Relaxed structures from a DFT study of the reaction P (adatom) + Si (top layer) → P (top layer) + Si (adatom) (an adatom's exchange into the top layer) on clean Si0.75Ge0.25(001)-2×1, strained to the lattice of Si (−1.0%)

They can include metastable forms and reference structures, such as a clean host or a free molecule. Learned potentials proposed many of the starting structures, and made any amorphous part.

A slab (Ge27H32PSi85, net moment 1 μB), relaxed in r2SCAN+rVV10 with the first 64 atoms held:
145
Lattice="15.3748 0 0 0 15.3748 0 0 0 22.5" pbc="T T F"
H 1.922 0.796 6.033
H 5.766 0.796 6.033
H 9.609 0.796 6.033
H 13.453 0.758 6
H 1.922 3.047 6.033
H 5.766 3.047 6.033
H 9.609 3.047 6.033
H 13.453 3.085 6
H 1.922 4.64 6.033
H 5.766 4.64 6.033
H 9.609 4.602 6
H 13.453 4.602 6
H 1.922 6.891 6.033
H 5.766 6.891 6.033
H 9.609 6.929 6
H 13.453 6.929 6
H 1.922 8.446 6
H 5.766 8.483 6.033
H 9.609 8.483 6.033
H 13.453 8.483 6.033
H 5.766 10.735 6.033
H 9.609 10.735 6.033
H 13.453 10.735 6.033
H 1.922 10.773 6
H 1.922 12.327 6.033
H 5.766 12.327 6.033
H 9.609 12.327 6.033
H 13.453 12.327 6.033
H 1.922 14.579 6.033
H 5.766 14.579 6.033
H 9.609 14.579 6.033
H 13.453 14.579 6.033
Si 1.922 1.922 7.009
Si 5.766 1.922 7.009
Si 9.609 1.922 7.009
Ge 13.453 1.922 7.009
Si 1.922 5.766 7.009
Si 5.766 5.766 7.009
Ge 9.609 5.766 7.009
Ge 13.453 5.766 7.009
Ge 1.922 9.609 7.009
Si 5.766 9.609 7.009
Si 9.609 9.609 7.009
Si 13.453 9.609 7.009
Si 1.922 13.453 7.009
Si 5.766 13.453 7.009
Si 9.609 13.453 7.009
Si 13.453 13.453 7.009
Si 0 1.922 8.391
Ge 3.844 1.922 8.391
Si 7.687 1.922 8.391
Si 11.531 1.922 8.391
Ge 0 5.766 8.391
Si 3.844 5.766 8.391
Si 7.687 5.766 8.391
Si 11.531 5.766 8.391
Si 0 9.609 8.391
Si 3.844 9.609 8.391
Si 7.687 9.609 8.391
Si 11.531 9.609 8.391
Ge 0 13.453 8.391
Ge 3.844 13.453 8.391
Si 7.687 13.453 8.391
Si 11.531 13.453 8.391
Si 7.61 3.844 9.73
Si 11.573 3.844 9.748
Si 7.658 11.533 9.73
Si 11.515 11.54 9.718
Si 7.67 0.002 9.763
Si 15.365 0.023 9.783
Si 15.331 3.821 9.787
Si 3.831 3.875 9.784
Si 0.029 7.715 9.762
Si 3.882 7.692 9.756
Ge 7.663 7.684 9.793
Ge 11.547 7.674 9.759
Si 3.853 11.511 9.763
Si 15.364 11.504 9.763
Ge 11.595 15.371 9.803
Ge 3.891 15.365 9.858
Ge 9.578 3.837 11.041
Si 9.588 11.528 11.021
Si 9.602 0.001 11.077
Si 1.883 3.868 11.099
Si 1.956 7.717 11.076
Si 9.628 7.678 11.119
Si 1.919 11.548 11.065
Si 1.893 15.366 11.122
Si 5.736 3.837 11.178
Si 13.44 3.807 11.228
Si 5.748 7.701 11.22
Ge 13.495 7.664 11.202
Ge 5.768 11.572 11.217
Ge 13.416 11.562 11.171
Si 5.836 15.349 11.268
Si 13.523 15.368 11.268
Si 1.909 1.931 12.414
Si 9.598 1.908 12.426
Si 1.87 5.813 12.439
Si 9.625 5.756 12.437
Si 2.06 9.645 12.411
Si 9.636 9.628 12.39
Si 9.594 13.436 12.363
Si 13.351 9.618 12.543
Si 1.963 13.437 12.451
Ge 5.773 5.755 12.623
Ge 5.729 1.936 12.656
Si 13.426 1.906 12.654
Ge 13.482 5.725 12.717
Ge 5.814 9.605 12.679
Si 13.519 13.444 12.667
Si 5.772 13.476 12.703
Si 0.021 9.572 13.623
Si 11.426 1.824 13.925
Si 3.748 5.801 13.898
Si 11.445 9.493 13.938
Si 7.814 13.329 13.922
Ge 11.463 13.552 13.922
Si 3.696 1.825 13.953
Ge 0.069 1.973 13.985
Ge 7.766 2.041 14.029
Ge 7.795 5.673 14.028
Si 11.431 5.852 13.963
Si 7.859 9.748 13.95
Si 3.807 9.75 13.974
Si 0.121 13.269 14.003
Si 3.753 13.449 13.957
Si 0.132 5.727 14.051
Si 2.808 3.836 14.694
Si 10.58 3.837 14.733
Si 8.735 7.732 14.695
Si 10.546 11.506 14.686
Si 1.058 15.292 14.742
Si 8.697 15.352 14.673
Si 0.859 7.808 14.991
Si 3.201 7.759 15.029
Si 1.125 11.328 15.023
Si 10.916 0.022 15.411
Si 10.96 7.686 15.405
Si 8.328 11.548 15.429
Si 0.621 3.86 15.456
Ge 3.483 11.59 15.531
Ge 3.336 15.333 15.493
Ge 8.319 3.847 15.685
P 15.223 9.663 15.886

A slab (Ge27H32PSi85, net moment 1 μB), relaxed in r2SCAN+rVV10 with the first 64 atoms held:
145
Lattice="15.3748 0 0 0 15.3748 0 0 0 22.5" pbc="T T F"
H 1.922 0.796 6.033
H 5.766 0.796 6.033
H 9.609 0.796 6.033
H 13.453 0.758 6
H 1.922 3.047 6.033
H 5.766 3.047 6.033
H 9.609 3.047 6.033
H 13.453 3.085 6
H 1.922 4.64 6.033
H 5.766 4.64 6.033
H 9.609 4.602 6
H 13.453 4.602 6
H 1.922 6.891 6.033
H 5.766 6.891 6.033
H 9.609 6.929 6
H 13.453 6.929 6
H 1.922 8.446 6
H 5.766 8.483 6.033
H 9.609 8.483 6.033
H 13.453 8.483 6.033
H 5.766 10.735 6.033
H 9.609 10.735 6.033
H 13.453 10.735 6.033
H 1.922 10.773 6
H 1.922 12.327 6.033
H 5.766 12.327 6.033
H 9.609 12.327 6.033
H 13.453 12.327 6.033
H 1.922 14.579 6.033
H 5.766 14.579 6.033
H 9.609 14.579 6.033
H 13.453 14.579 6.033
Si 1.922 1.922 7.009
Si 5.766 1.922 7.009
Si 9.609 1.922 7.009
Ge 13.453 1.922 7.009
Si 1.922 5.766 7.009
Si 5.766 5.766 7.009
Ge 9.609 5.766 7.009
Ge 13.453 5.766 7.009
Ge 1.922 9.609 7.009
Si 5.766 9.609 7.009
Si 9.609 9.609 7.009
Si 13.453 9.609 7.009
Si 1.922 13.453 7.009
Si 5.766 13.453 7.009
Si 9.609 13.453 7.009
Si 13.453 13.453 7.009
Si 0 1.922 8.391
Ge 3.844 1.922 8.391
Si 7.687 1.922 8.391
Si 11.531 1.922 8.391
Ge 0 5.766 8.391
Si 3.844 5.766 8.391
Si 7.687 5.766 8.391
Si 11.531 5.766 8.391
Si 0 9.609 8.391
Si 3.844 9.609 8.391
Si 7.687 9.609 8.391
Si 11.531 9.609 8.391
Ge 0 13.453 8.391
Ge 3.844 13.453 8.391
Si 7.687 13.453 8.391
Si 11.531 13.453 8.391
Si 7.641 3.848 9.741
Si 11.586 3.841 9.735
Si 7.707 11.535 9.748
Si 11.566 11.535 9.747
Si 7.638 0.001 9.762
Ge 11.538 0.001 9.794
Si 15.345 0.012 9.757
Si 0.006 3.829 9.755
Si 3.881 3.87 9.76
Si 3.856 7.691 9.754
Ge 7.639 7.678 9.813
Ge 11.52 7.686 9.791
Si 15.344 7.712 9.774
Si 3.878 11.505 9.754
Si 15.373 11.507 9.77
Ge 3.86 15.369 9.844
Si 1.943 3.842 11.046
Si 1.909 7.697 11.045
Si 1.948 11.516 11.042
Si 9.549 0.014 11.097
Si 13.49 3.849 11.149
Ge 9.617 3.861 11.065
Si 9.646 11.551 11.062
Si 1.86 15.368 11.1
Si 5.762 3.864 11.182
Si 5.701 7.675 11.235
Si 9.592 7.673 11.164
Ge 5.796 11.532 11.209
Ge 13.469 11.535 11.249
Si 13.485 15.347 11.198
Ge 13.452 7.707 11.28
Si 5.785 15.356 11.255
Si 1.891 1.931 12.394
Si 9.466 1.924 12.435
Si 1.901 5.769 12.37
Si 1.924 9.611 12.392
Si 9.638 9.64 12.417
Si 1.926 13.423 12.396
Si 9.64 13.477 12.414
Si 13.526 1.928 12.478
Si 9.6 5.752 12.504
Ge 5.696 1.944 12.631
Ge 13.446 5.698 12.71
Ge 5.744 5.757 12.68
Ge 5.766 9.579 12.702
Si 13.446 9.628 12.729
Si 5.755 13.452 12.652
Si 13.495 13.491 12.669
Si 11.506 1.946 13.619
Si 3.677 2.076 13.927
Si 3.683 5.648 13.93
Si 0.131 5.878 13.942
Si 0.108 9.516 13.934
Si 3.749 13.315 13.913
Si 0.114 13.546 13.939
Si 7.772 13.456 13.885
Ge 0.038 1.828 13.972
Ge 7.687 2.06 14.032
Si 7.834 9.506 13.965
Si 3.708 9.702 13.96
Si 11.425 9.713 13.971
Ge 11.472 13.435 14.011
Si 11.424 5.604 14.06
Ge 7.792 5.718 14.054
Si 1.005 3.866 14.707
Si 2.819 7.679 14.67
Si 10.532 7.671 14.729
Si 0.987 11.532 14.692
Si 8.735 11.505 14.697
Ge 2.859 15.367 14.721
Si 10.673 0.145 14.982
Si 8.329 0.014 15.059
Si 10.461 3.648 15.069
Si 3.222 3.857 15.426
Si 0.604 7.7 15.397
Si 8.332 7.691 15.372
Ge 3.272 11.53 15.541
Si 10.937 11.527 15.459
Si 0.562 15.332 15.453
Ge 8.103 3.863 15.692
P 11.735 1.941 15.88

A slab (Ge27H32PSi85, net moment 1 μB), relaxed in r2SCAN+rVV10 with the first 64 atoms held:
145
Lattice="15.3748 0 0 0 15.3748 0 0 0 22.5" pbc="T T F"
H 1.922 0.796 6.033
H 5.766 0.796 6.033
H 9.609 0.796 6.033
H 13.453 0.758 6
H 1.922 3.047 6.033
H 5.766 3.047 6.033
H 9.609 3.047 6.033
H 13.453 3.085 6
H 1.922 4.64 6.033
H 5.766 4.64 6.033
H 9.609 4.602 6
H 13.453 4.602 6
H 1.922 6.891 6.033
H 5.766 6.891 6.033
H 9.609 6.929 6
H 13.453 6.929 6
H 1.922 8.446 6
H 5.766 8.483 6.033
H 9.609 8.483 6.033
H 13.453 8.483 6.033
H 5.766 10.735 6.033
H 9.609 10.735 6.033
H 13.453 10.735 6.033
H 1.922 10.773 6
H 1.922 12.327 6.033
H 5.766 12.327 6.033
H 9.609 12.327 6.033
H 13.453 12.327 6.033
H 1.922 14.579 6.033
H 5.766 14.579 6.033
H 9.609 14.579 6.033
H 13.453 14.579 6.033
Si 1.922 1.922 7.009
Si 5.766 1.922 7.009
Si 9.609 1.922 7.009
Ge 13.453 1.922 7.009
Si 1.922 5.766 7.009
Si 5.766 5.766 7.009
Ge 9.609 5.766 7.009
Ge 13.453 5.766 7.009
Ge 1.922 9.609 7.009
Si 5.766 9.609 7.009
Si 9.609 9.609 7.009
Si 13.453 9.609 7.009
Si 1.922 13.453 7.009
Si 5.766 13.453 7.009
Si 9.609 13.453 7.009
Si 13.453 13.453 7.009
Si 0 1.922 8.391
Ge 3.844 1.922 8.391
Si 7.687 1.922 8.391
Si 11.531 1.922 8.391
Ge 0 5.766 8.391
Si 3.844 5.766 8.391
Si 7.687 5.766 8.391
Si 11.531 5.766 8.391
Si 0 9.609 8.391
Si 3.844 9.609 8.391
Si 7.687 9.609 8.391
Si 11.531 9.609 8.391
Ge 0 13.453 8.391
Ge 3.844 13.453 8.391
Si 7.687 13.453 8.391
Si 11.531 13.453 8.391
Si 7.604 3.848 9.739
Si 11.559 3.844 9.738
Si 3.892 7.69 9.748
Si 7.663 11.53 9.744
Si 11.533 11.531 9.741
Ge 3.898 0.001 9.834
Si 15.359 0.029 9.767
Si 15.323 3.818 9.774
Si 3.845 3.867 9.774
Si 0.022 7.715 9.764
Ge 7.67 7.679 9.792
Ge 11.579 7.685 9.782
Si 3.839 11.508 9.764
Si 15.345 11.506 9.766
Si 7.678 15.373 9.766
Ge 11.575 15.372 9.803
Ge 9.574 3.832 11.046
Si 1.963 7.697 11.045
Si 9.596 11.517 11.042
Si 1.904 0.013 11.078
Si 1.89 3.839 11.055
Si 9.635 7.662 11.112
Si 1.901 11.532 11.056
Si 9.595 15.351 11.111
Si 13.512 0.02 11.237
Si 13.424 3.82 11.202
Si 5.73 3.851 11.2
Si 5.751 7.683 11.216
Ge 13.432 11.535 11.233
Ge 5.751 11.554 11.221
Si 5.829 15.373 11.244
Ge 13.529 7.719 11.266
Si 1.908 1.926 12.401
Si 9.594 1.902 12.428
Si 1.913 5.77 12.374
Si 1.921 9.612 12.396
Si 9.659 9.604 12.381
Si 9.615 13.401 12.425
Si 1.915 13.463 12.387
Si 9.632 5.749 12.451
Si 13.416 1.931 12.624
Si 13.509 13.496 12.628
Ge 5.736 1.937 12.665
Ge 13.474 5.725 12.69
Ge 5.738 5.767 12.667
Ge 5.76 9.58 12.688
Si 13.455 9.631 12.718
Si 5.749 13.49 12.654
Si 3.694 1.828 13.946
Si 11.43 1.852 13.91
Si 3.693 5.875 13.94
Si 11.416 9.528 13.934
Si 7.846 9.621 13.912
Si 0.11 9.736 13.945
Si 0.107 13.348 13.923
Si 7.749 13.433 13.915
Ge 11.499 13.548 13.936
Si 3.732 13.606 13.904
Ge 0.044 2.035 13.966
Ge 7.775 2.05 14.043
Si 0.148 5.661 13.954
Ge 7.792 5.661 14.04
Si 11.447 5.875 13.984
Si 3.709 9.46 13.957
Si 8.742 0.012 14.705
Si 2.821 3.853 14.676
Si 10.586 3.862 14.732
Si 0.994 7.706 14.679
Si 8.793 7.676 14.731
Ge 2.869 11.543 14.73
Si 0.973 15.361 14.702
Si 8.448 11.545 15.094
Si 10.901 11.525 15.062
Si 10.96 0.04 15.386
Si 3.206 7.67 15.421
Si 11.006 7.717 15.429
Si 0.572 11.549 15.424
Ge 3.262 0.008 15.539
Si 0.622 3.88 15.457
Ge 8.33 3.849 15.698
P 9.687 11.864 16.852

A slab (Ge27H32PSi85, net moment 1 μB), relaxed in r2SCAN+rVV10 with the first 64 atoms held:
145
Lattice="15.3748 0 0 0 15.3748 0 0 0 22.5" pbc="T T F"
H 1.922 0.796 6.033
H 5.766 0.796 6.033
H 9.609 0.796 6.033
H 13.453 0.758 6
H 1.922 3.047 6.033
H 5.766 3.047 6.033
H 9.609 3.047 6.033
H 13.453 3.085 6
H 1.922 4.64 6.033
H 5.766 4.64 6.033
H 9.609 4.602 6
H 13.453 4.602 6
H 1.922 6.891 6.033
H 5.766 6.891 6.033
H 9.609 6.929 6
H 13.453 6.929 6
H 1.922 8.446 6
H 5.766 8.483 6.033
H 9.609 8.483 6.033
H 13.453 8.483 6.033
H 5.766 10.735 6.033
H 9.609 10.735 6.033
H 13.453 10.735 6.033
H 1.922 10.773 6
H 1.922 12.327 6.033
H 5.766 12.327 6.033
H 9.609 12.327 6.033
H 13.453 12.327 6.033
H 1.922 14.579 6.033
H 5.766 14.579 6.033
H 9.609 14.579 6.033
H 13.453 14.579 6.033
Si 1.922 1.922 7.009
Si 5.766 1.922 7.009
Si 9.609 1.922 7.009
Ge 13.453 1.922 7.009
Si 1.922 5.766 7.009
Si 5.766 5.766 7.009
Ge 9.609 5.766 7.009
Ge 13.453 5.766 7.009
Ge 1.922 9.609 7.009
Si 5.766 9.609 7.009
Si 9.609 9.609 7.009
Si 13.453 9.609 7.009
Si 1.922 13.453 7.009
Si 5.766 13.453 7.009
Si 9.609 13.453 7.009
Si 13.453 13.453 7.009
Si 0 1.922 8.391
Ge 3.844 1.922 8.391
Si 7.687 1.922 8.391
Si 11.531 1.922 8.391
Ge 0 5.766 8.391
Si 3.844 5.766 8.391
Si 7.687 5.766 8.391
Si 11.531 5.766 8.391
Si 0 9.609 8.391
Si 3.844 9.609 8.391
Si 7.687 9.609 8.391
Si 11.531 9.609 8.391
Ge 0 13.453 8.391
Ge 3.844 13.453 8.391
Si 7.687 13.453 8.391
Si 11.531 13.453 8.391
Si 7.611 3.846 9.743
Si 11.555 3.843 9.735
Si 3.894 7.692 9.749
Si 11.531 11.533 9.744
Ge 11.563 0.001 9.796
Si 15.372 0.015 9.756
Si 15.347 3.831 9.751
Si 3.844 3.87 9.765
Si 0.011 7.711 9.777
Ge 7.686 7.68 9.809
Ge 11.572 7.684 9.792
Si 3.842 11.507 9.762
Si 7.669 11.535 9.755
Si 15.341 11.507 9.77
Ge 3.901 15.369 9.836
Si 7.661 15.373 9.757
Si 1.963 7.695 11.047
Si 1.905 0.006 11.08
Si 1.894 3.842 11.051
Ge 9.58 3.847 11.068
Si 13.454 3.859 11.145
Si 1.902 11.526 11.053
Si 9.607 11.537 11.062
Si 9.574 15.372 11.093
Si 5.722 3.86 11.183
Si 5.752 7.691 11.219
Si 9.65 7.658 11.158
Ge 5.746 11.546 11.227
Ge 13.421 11.525 11.242
Si 13.517 15.353 11.198
Ge 13.511 7.697 11.293
Si 5.824 15.351 11.256
Si 1.889 1.926 12.393
Si 9.462 1.9 12.431
Si 1.908 5.767 12.378
Si 1.922 9.611 12.397
Si 9.634 9.624 12.412
Si 1.917 13.454 12.387
Si 9.578 13.46 12.415
Si 13.52 1.937 12.471
Si 9.651 5.739 12.502
Ge 5.686 1.94 12.626
Ge 13.443 5.693 12.733
Ge 5.734 5.771 12.654
Ge 5.778 9.581 12.706
Si 13.455 9.624 12.735
Si 5.769 13.463 12.682
Si 13.506 13.486 12.65
Si 11.502 1.991 13.613
Si 3.671 1.832 13.93
Si 3.695 5.874 13.936
Si 0.115 9.727 13.95
Si 0.112 13.329 13.929
Si 7.785 13.347 13.933
Si 3.735 13.596 13.906
Ge 0.028 2.034 13.965
Ge 7.682 2.052 14.021
Si 0.141 5.645 13.955
Ge 7.77 5.663 14.027
Si 3.714 9.462 13.955
Si 11.432 9.483 13.977
Si 7.847 9.714 13.96
Ge 11.483 13.545 13.984
Si 11.412 5.715 14.072
Si 2.814 3.857 14.673
Si 0.992 7.69 14.679
Si 8.722 7.701 14.715
Ge 2.868 11.538 14.739
Si 10.493 11.494 14.733
Si 0.964 15.354 14.687
Si 10.586 0.189 14.986
Si 10.539 3.696 15.036
Si 8.256 15.357 15.02
Si 10.931 7.648 15.411
Si 3.202 7.668 15.413
Si 0.568 11.535 15.438
Si 8.274 11.54 15.407
Ge 3.25 0.013 15.527
Si 0.611 3.872 15.465
Ge 8.174 3.838 15.689
P 11.731 1.911 15.875

A slab (Ge27H32PSi85, net moment 1 μB), relaxed in r2SCAN+rVV10 with the first 64 atoms held:
145
Lattice="15.3748 0 0 0 15.3748 0 0 0 22.5" pbc="T T F"
H 1.922 0.796 6.033
H 5.766 0.796 6.033
H 9.609 0.796 6.033
H 13.453 0.758 6
H 1.922 3.047 6.033
H 5.766 3.047 6.033
H 9.609 3.047 6.033
H 13.453 3.085 6
H 1.922 4.64 6.033
H 5.766 4.64 6.033
H 9.609 4.602 6
H 13.453 4.602 6
H 1.922 6.891 6.033
H 5.766 6.891 6.033
H 9.609 6.929 6
H 13.453 6.929 6
H 1.922 8.446 6
H 5.766 8.483 6.033
H 9.609 8.483 6.033
H 13.453 8.483 6.033
H 5.766 10.735 6.033
H 9.609 10.735 6.033
H 13.453 10.735 6.033
H 1.922 10.773 6
H 1.922 12.327 6.033
H 5.766 12.327 6.033
H 9.609 12.327 6.033
H 13.453 12.327 6.033
H 1.922 14.579 6.033
H 5.766 14.579 6.033
H 9.609 14.579 6.033
H 13.453 14.579 6.033
Si 1.922 1.922 7.009
Si 5.766 1.922 7.009
Si 9.609 1.922 7.009
Ge 13.453 1.922 7.009
Si 1.922 5.766 7.009
Si 5.766 5.766 7.009
Ge 9.609 5.766 7.009
Ge 13.453 5.766 7.009
Ge 1.922 9.609 7.009
Si 5.766 9.609 7.009
Si 9.609 9.609 7.009
Si 13.453 9.609 7.009
Si 1.922 13.453 7.009
Si 5.766 13.453 7.009
Si 9.609 13.453 7.009
Si 13.453 13.453 7.009
Si 0 1.922 8.391
Ge 3.844 1.922 8.391
Si 7.687 1.922 8.391
Si 11.531 1.922 8.391
Ge 0 5.766 8.391
Si 3.844 5.766 8.391
Si 7.687 5.766 8.391
Si 11.531 5.766 8.391
Si 0 9.609 8.391
Si 3.844 9.609 8.391
Si 7.687 9.609 8.391
Si 11.531 9.609 8.391
Ge 0 13.453 8.391
Ge 3.844 13.453 8.391
Si 7.687 13.453 8.391
Si 11.531 13.453 8.391
Si 7.605 3.846 9.736
Si 11.564 3.839 9.732
Si 7.66 11.526 9.748
Si 11.528 11.527 9.743
Si 7.674 0.002 9.761
Ge 11.584 0.001 9.797
Si 15.355 0.026 9.777
Si 15.325 3.816 9.773
Si 3.844 3.868 9.771
Si 0.025 7.713 9.764
Si 3.897 7.691 9.751
Ge 7.671 7.685 9.799
Ge 11.565 7.687 9.789
Si 3.84 11.512 9.758
Si 15.353 11.51 9.758
Ge 3.906 15.373 9.84
Ge 9.581 3.828 11.032
Si 1.966 7.697 11.047
Si 1.907 0.011 11.08
Si 1.891 3.84 11.054
Si 9.629 7.677 11.139
Si 1.904 11.535 11.053
Si 9.593 11.502 11.053
Si 9.599 15.368 11.082
Si 13.425 3.804 11.197
Si 5.729 3.859 11.193
Si 5.752 7.695 11.228
Ge 13.439 11.549 11.211
Ge 5.742 11.565 11.218
Si 13.504 0.01 11.257
Ge 13.524 7.714 11.257
Si 5.838 15.363 11.259
Si 1.906 1.927 12.399
Si 9.586 1.904 12.428
Si 9.596 5.739 12.426
Si 1.914 5.768 12.377
Si 1.927 9.617 12.39
Si 9.586 13.427 12.369
Si 1.919 13.462 12.392
Si 9.601 9.599 12.455
Si 13.406 1.925 12.642
Ge 5.729 1.944 12.653
Ge 13.487 5.713 12.675
Ge 5.748 5.768 12.666
Ge 5.768 9.607 12.689
Si 13.498 9.648 12.678
Si 5.78 13.481 12.683
Si 13.493 13.476 12.654
Si 3.693 1.834 13.942
Si 11.412 1.821 13.929
Si 11.432 5.744 13.932
Si 3.701 5.876 13.937
Si 3.714 9.471 13.945
Si 11.497 9.594 13.924
Si 0.126 9.738 13.94
Si 0.108 13.336 13.931
Si 7.804 13.345 13.922
Si 3.744 13.602 13.908
Ge 11.447 13.555 13.938
Ge 0.046 2.029 13.967
Ge 7.757 2.058 14.042
Si 0.15 5.649 13.96
Ge 7.818 5.69 14.017
Si 7.801 9.733 13.979
Si 2.826 3.858 14.677
Si 0.995 7.699 14.672
Ge 2.871 11.546 14.735
Si 10.489 11.535 14.726
Si 0.979 15.352 14.699
Si 8.689 15.367 14.672
Si 10.508 3.794 14.762
Si 10.824 7.692 15.087
Si 8.369 7.755 15.091
Si 10.905 0.026 15.417
Si 3.205 7.678 15.406
Si 0.572 11.542 15.435
Si 8.267 11.559 15.423
Ge 3.266 0.01 15.534
Si 0.626 3.87 15.464
Ge 8.263 3.874 15.71
P 9.617 8.079 16.86

A slab (Ge27H32PSi85, net moment 1 μB), relaxed in r2SCAN+rVV10 with the first 64 atoms held:
145
Lattice="15.3748 0 0 0 15.3748 0 0 0 22.5" pbc="T T F"
H 1.922 0.796 6.033
H 5.766 0.796 6.033
H 9.609 0.796 6.033
H 13.453 0.758 6
H 1.922 3.047 6.033
H 5.766 3.047 6.033
H 9.609 3.047 6.033
H 13.453 3.085 6
H 1.922 4.64 6.033
H 5.766 4.64 6.033
H 9.609 4.602 6
H 13.453 4.602 6
H 1.922 6.891 6.033
H 5.766 6.891 6.033
H 9.609 6.929 6
H 13.453 6.929 6
H 1.922 8.446 6
H 5.766 8.483 6.033
H 9.609 8.483 6.033
H 13.453 8.483 6.033
H 5.766 10.735 6.033
H 9.609 10.735 6.033
H 13.453 10.735 6.033
H 1.922 10.773 6
H 1.922 12.327 6.033
H 5.766 12.327 6.033
H 9.609 12.327 6.033
H 13.453 12.327 6.033
H 1.922 14.579 6.033
H 5.766 14.579 6.033
H 9.609 14.579 6.033
H 13.453 14.579 6.033
Si 1.922 1.922 7.009
Si 5.766 1.922 7.009
Si 9.609 1.922 7.009
Ge 13.453 1.922 7.009
Si 1.922 5.766 7.009
Si 5.766 5.766 7.009
Ge 9.609 5.766 7.009
Ge 13.453 5.766 7.009
Ge 1.922 9.609 7.009
Si 5.766 9.609 7.009
Si 9.609 9.609 7.009
Si 13.453 9.609 7.009
Si 1.922 13.453 7.009
Si 5.766 13.453 7.009
Si 9.609 13.453 7.009
Si 13.453 13.453 7.009
Si 0 1.922 8.391
Ge 3.844 1.922 8.391
Si 7.687 1.922 8.391
Si 11.531 1.922 8.391
Ge 0 5.766 8.391
Si 3.844 5.766 8.391
Si 7.687 5.766 8.391
Si 11.531 5.766 8.391
Si 0 9.609 8.391
Si 3.844 9.609 8.391
Si 7.687 9.609 8.391
Si 11.531 9.609 8.391
Ge 0 13.453 8.391
Ge 3.844 13.453 8.391
Si 7.687 13.453 8.391
Si 11.531 13.453 8.391
Si 7.624 3.835 9.714
Si 11.558 3.841 9.732
Si 7.648 11.529 9.742
Si 11.537 11.532 9.734
Si 7.659 0.007 9.774
Ge 11.582 -0.001 9.793
Si 15.37 0.03 9.789
Si 15.321 3.816 9.776
Si 3.833 3.868 9.767
Si 0.018 7.715 9.766
Si 3.873 7.69 9.752
Ge 7.694 7.695 9.777
Ge 11.578 7.688 9.78
Si 3.84 11.506 9.769
Si 15.366 11.498 9.783
Ge 3.897 -0.001 9.851
Ge 9.575 3.839 11.04
Si 9.591 11.529 11.015
Si 1.916 0.028 11.122
Si 9.596 0.003 11.079
Si 1.886 3.828 11.065
Si 5.752 3.809 11.134
Si 1.945 7.682 11.074
Si 9.643 7.683 11.124
Si 1.925 11.508 11.099
Si 13.503 0.005 11.245
Si 13.411 3.799 11.193
Si 5.769 7.729 11.166
Ge 13.431 11.533 11.228
Ge 5.739 11.564 11.238
Si 5.818 0.001 11.289
Ge 13.52 7.713 11.263
Si 9.587 1.911 12.427
Si 1.773 5.748 12.389
Si 9.605 5.757 12.439
Si 9.625 9.637 12.391
Si 9.584 13.434 12.36
Si 1.928 13.457 12.409
Si 1.925 1.949 12.455
Ge 5.85 5.763 12.485
Si 1.92 9.574 12.455
Si 13.407 1.912 12.626
Si 13.501 13.475 12.647
Ge 5.694 1.97 12.698
Ge 13.431 5.707 12.663
Ge 5.788 9.581 12.705
Si 13.454 9.636 12.709
Si 5.776 13.482 12.708
Si 3.788 5.762 13.62
Si 11.42 1.828 13.917
Si 11.431 9.497 13.943
Si 0.096 9.699 13.947
Si 7.812 13.335 13.928
Si 0.112 13.356 13.934
Ge 11.453 13.549 13.92
Si 3.74 13.623 13.94
Ge 0.025 2.044 13.965
Si 3.662 1.986 14.045
Ge 7.756 2.055 14.03
Si 0.053 5.64 13.972
Ge 7.765 5.675 14.027
Si 11.415 5.843 13.957
Si 3.752 9.48 14.015
Si 7.848 9.754 13.957
Si 0.968 0.007 14.701
Si 10.566 3.833 14.734
Si 8.713 7.731 14.69
Si 10.526 11.506 14.695
Si 8.689 15.366 14.67
Ge 2.837 11.563 14.778
Si 2.75 3.999 14.994
Si 2.882 7.511 15.015
Si 0.549 7.667 15.017
Si 10.905 0.025 15.398
Si 10.933 7.68 15.394
Si 0.543 11.534 15.401
Si 8.304 11.555 15.441
Ge 3.242 0.059 15.539
Si 0.449 3.879 15.507
Ge 8.296 3.855 15.69
P 3.97 5.72 15.878
